Relaxed crystal structures

KNiH9C2O10 (P-1), relaxed in r2SCAN+U:
{"group": "P-1", "cell": {"a": 5.335, "b": 6.618, "c": 6.928, "alpha": 63.34, "beta": 90.42, "gamma": 72.32}, "sites": [["K", "1a", 0, 0, 0], ["Ni", "1h", 0.5, 0.5, 0.5], ["H", "1c", 0, 0.5, 0], ["H", "2i", -0.0076, 0.3398, 0.4243], ["H", "2i", 0.1997, 0.7941, 0.5956], ["H", "2i", 0.3641, 0.2536, 0.8734], ["H", "2i", 0.4238, 0.0855, 0.7559], ["C", "2i", 0.3695, 0.3086, 0.2053], ["O", "2i", 0.1381, 0.7321, 0.504], ["O", "2i", 0.1998, 0.3279, 0.0536], ["O", "2i", 0.2831, 0.4387, 0.2983], ["O", "2i", 0.3945, 0.8386, 0.7497], ["O", "2i", 0.4694, 0.2117, 0.7721]]}

KNiBO3 (P213), relaxed in r2SCAN+U:
{"group": "P2_13", "cell": {"a": 6.804}, "sites": [["K", "4a", 0.1322, 0.1322, 0.1322], ["Ni", "4a", 0.8566, 0.8566, 0.8566], ["B", "4a", 0.4093, 0.4093, 0.4093], ["O", "12b", 0.4213, 0.2578, 0.542]]}

K3Ni2TaO6 (C2/m), relaxed in r2SCAN+U:
{"group": "C2/m", "cell": {"a": 5.405, "b": 9.371, "c": 6.292, "beta": 106.41}, "sites": [["Ta", "2a", 0, 0, 0], ["Ni", "4g", 0, 0.3336, 0], ["K", "2d", 0, 0.5, 0.5], ["K", "4h", 0, 0.1748, 0.5], ["O", "4i", 0.747, 0, 0.1816], ["O", "8j", 0.2169, 0.157, 0.178]]}

KNiVO4 (R-3), relaxed in r2SCAN+U:
{"group": "R-3", "cell": {"a": 5.029, "c": 28.589}, "sites": [["K", "6c", 0, 0, 0.213], ["Ni", "6c", 0, 0, 0.3348], ["V", "6c", 0, 0, 0.0603], ["O", "6c", 0, 0, 0.1192], ["O", "18f", 0.3301, 0.006, 0.0412]]}

K2Ni2Si2O7 (P-31m), relaxed in r2SCAN+U:
{"group": "P-31m", "cell": {"a": 5.06, "c": 6.56}, "sites": [["Ni", "2c", "1/3", "2/3", 0], ["K", "2d", "1/3", "2/3", 0.5], ["Si", "2e", 0, 0, 0.2415], ["O", "1b", 0, 0, 0.5], ["O", "6k", 0.3127, 0, 0.1817]]}

K2Ni2Si2O7 (P-31m), relaxed in r2SCANh:
{"group": "P-31m", "cell": {"a": 5.042, "c": 6.539}, "sites": [["Ni", "2c", "1/3", "2/3", 0], ["K", "2d", "1/3", "2/3", 0.5], ["Si", "2e", 0, 0, 0.2413], ["O", "1b", 0, 0, 0.5], ["O", "6k", 0.3128, 0, 0.1812]]}

K2Ni2Ti2O7 (P-31m), relaxed in r2SCAN+U:
{"group": "P-31m", "cell": {"a": 5.241, "c": 6.913}, "sites": [["Ni", "2c", "1/3", "2/3", 0], ["K", "2d", "1/3", "2/3", 0.5], ["Ti", "2e", 0, 0, 0.2302], ["O", "1b", 0, 0, 0.5], ["O", "6k", 0.3367, 0, 0.1704]]}

K2MgNiSi2O7 (P312), relaxed in r2SCAN+U:
{"group": "P312", "cell": {"a": 5.065, "c": 6.579}, "sites": [["Ni", "1c", "1/3", "2/3", 0], ["Mg", "1e", "2/3", "1/3", 0], ["K", "1d", "1/3", "2/3", 0.5], ["K", "1f", "2/3", "1/3", 0.5], ["Si", "2g", 0, 0, 0.2422], ["O", "1b", 0, 0, 0.5], ["O", "6l", 0.3123, 0.001, 0.1815]]}

K3NaNi4Si4O14 (P312), relaxed in r2SCAN+U:
{"group": "P312", "cell": {"a": 5.038, "c": 13.054}, "sites": [["K", "1c", "1/3", "2/3", 0], ["K", "1e", "2/3", "1/3", 0], ["K", "1d", "1/3", "2/3", 0.5], ["Na", "1f", "2/3", "1/3", 0.5], ["Ni", "2h", "1/3", "2/3", 0.2522], ["Ni", "2i", "2/3", "1/3", 0.2518], ["Si", "2g", 0, 0, 0.1299], ["Si", "2g", 0, 0, 0.3723], ["O", "1a", 0, 0, 0], ["O", "1b", 0, 0, 0.5], ["O", "6l", 0.686, -0.0013, 0.1602], ["O", "6l", 0.3181, 0.0052, 0.3438]]}

K2Ni2Si2O7 (P63/mcm), relaxed in r2SCAN+U:
{"group": "P6_3/mcm", "cell": {"a": 5.06, "c": 13.112}, "sites": [["Ni", "4d", "1/3", "2/3", 0], ["K", "4c", "1/3", "2/3", 0.25], ["Si", "4e", 0, 0, 0.1208], ["O", "2a", 0, 0, 0.25], ["O", "12k", 0.3127, 0, 0.0909]]}
